Relaxed crystal structures

Zr2Pd3Hg (P4mm), relaxed in r2SCAN:
{"group": "P4mm", "cell": {"a": 3.513, "c": 8.789}, "sites": [["Zr", "1a", 0, 0, 0], ["Zr", "1b", 0.5, 0.5, 0.4704], ["Pd", "1a", 0, 0, 0.3185], ["Pd", "1a", 0, 0, 0.6422], ["Pd", "1b", 0.5, 0.5, 0.1438], ["Hg", "1b", 0.5, 0.5, 0.8093]]}

Zr4Pd4Sn3Sb (P-43m), relaxed in r2SCAN:
{"group": "P-43m", "cell": {"a": 6.367}, "sites": [["Sb", "1a", 0, 0, 0], ["Sn", "3c", 0, 0.5, 0.5], ["Zr", "1b", 0.5, 0.5, 0.5], ["Zr", "3d", 0.5, 0, 0], ["Pd", "4e", 0.2492, 0.2492, 0.2492]]}

ZrPdPt2 (Cmcm), relaxed in r2SCAN:
{"group": "Cmcm", "cell": {"a": 5.676, "b": 9.839, "c": 4.657}, "sites": [["Zr", "4c", 0, 0.3354, 0.25], ["Pd", "4c", 0, 0.8368, 0.25], ["Pt", "8g", 0.2462, 0.0839, 0.25]]}

ZrPdPt2 (P4/mmm), relaxed in r2SCAN:
{"group": "P4/mmm", "cell": {"a": 4.033, "c": 3.988}, "sites": [["Zr", "1a", 0, 0, 0], ["Pd", "1c", 0.5, 0.5, 0], ["Pt", "2e", 0, 0.5, 0.5]]}

ZrPd2Pt (P4/mmm), relaxed in r2SCAN:
{"group": "P4/mmm", "cell": {"a": 3.988, "c": 4.059}, "sites": [["Zr", "1a", 0, 0, 0], ["Pt", "1c", 0.5, 0.5, 0], ["Pd", "2e", 0, 0.5, 0.5]]}

HfZr2Pd3Pt6 (P4/mmm), relaxed in r2SCAN:
{"group": "P4/mmm", "cell": {"a": 4.029, "c": 11.935}, "sites": [["Hf", "1a", 0, 0, 0], ["Zr", "2g", 0, 0, 0.3331], ["Pd", "1c", 0.5, 0.5, 0], ["Pd", "2h", 0.5, 0.5, 0.3325], ["Pt", "2e", 0, 0.5, 0.5], ["Pt", "4i", 0, 0.5, 0.1654]]}

ScZr3Pd4Pt8 (I4/mmm), relaxed in r2SCAN:
{"group": "I4/mmm", "cell": {"a": 8.018, "c": 8.015}, "sites": [["Sc", "2a", 0, 0, 0], ["Zr", "2b", 0, 0, 0.5], ["Zr", "4c", 0, 0.5, 0], ["Pd", "8h", 0.2496, 0.2496, 0], ["Pt", "16n", 0, 0.25, 0.2507]]}

ScZr4Pd5Pt10 (P4/m), relaxed in revTPSS:
{"group": "P4/m", "cell": {"a": 8.902, "c": 3.986}, "sites": [["Sc", "1a", 0, 0, 0], ["Zr", "4j", 0.3987, 0.8012, 0], ["Pd", "4j", 0.3003, 0.1002, 0], ["Pd", "1c", 0.5, 0.5, 0], ["Pt", "4k", 0.1999, 0.9, 0.5], ["Pt", "4k", 0.4001, 0.2999, 0.5], ["Pt", "2f", 0, 0.5, 0.5]]}

ScZr4Pd5Pt10 (P4/mmm), relaxed in revTPSS:
{"group": "P4/mmm", "cell": {"a": 3.984, "c": 19.909}, "sites": [["Sc", "1a", 0, 0, 0], ["Zr", "2g", 0, 0, 0.1973], ["Zr", "2g", 0, 0, 0.3993], ["Pd", "1c", 0.5, 0.5, 0], ["Pd", "2h", 0.5, 0.5, 0.2002], ["Pd", "2h", 0.5, 0.5, 0.4002], ["Pt", "4i", 0, 0.5, 0.1], ["Pt", "4i", 0, 0.5, 0.3001], ["Pt", "2e", 0, 0.5, 0.5]]}

ScZr3Pd8Pt4 (I4/mmm), relaxed in r2SCAN:
{"group": "I4/mmm", "cell": {"a": 7.97, "c": 8.077}, "sites": [["Sc", "2a", 0, 0, 0], ["Zr", "2b", 0, 0, 0.5], ["Zr", "4c", 0, 0.5, 0], ["Pt", "8h", 0.2507, 0.2507, 0], ["Pd", "16n", 0, 0.2502, 0.2495]]}

ZrPdPt2 (Cmcm), relaxed in r2SCAN:
{"group": "Cmcm", "cell": {"a": 5.686, "b": 9.822, "c": 9.303}, "sites": [["Zr", "4a", 0, 0, 0], ["Zr", "4c", 0, 0.3297, 0.25], ["Pd", "4b", 0, 0.5, 0], ["Pd", "4c", 0, 0.8278, 0.25], ["Pt", "8d", 0.25, 0.25, 0], ["Pt", "8g", 0.2551, 0.0818, 0.25]]}
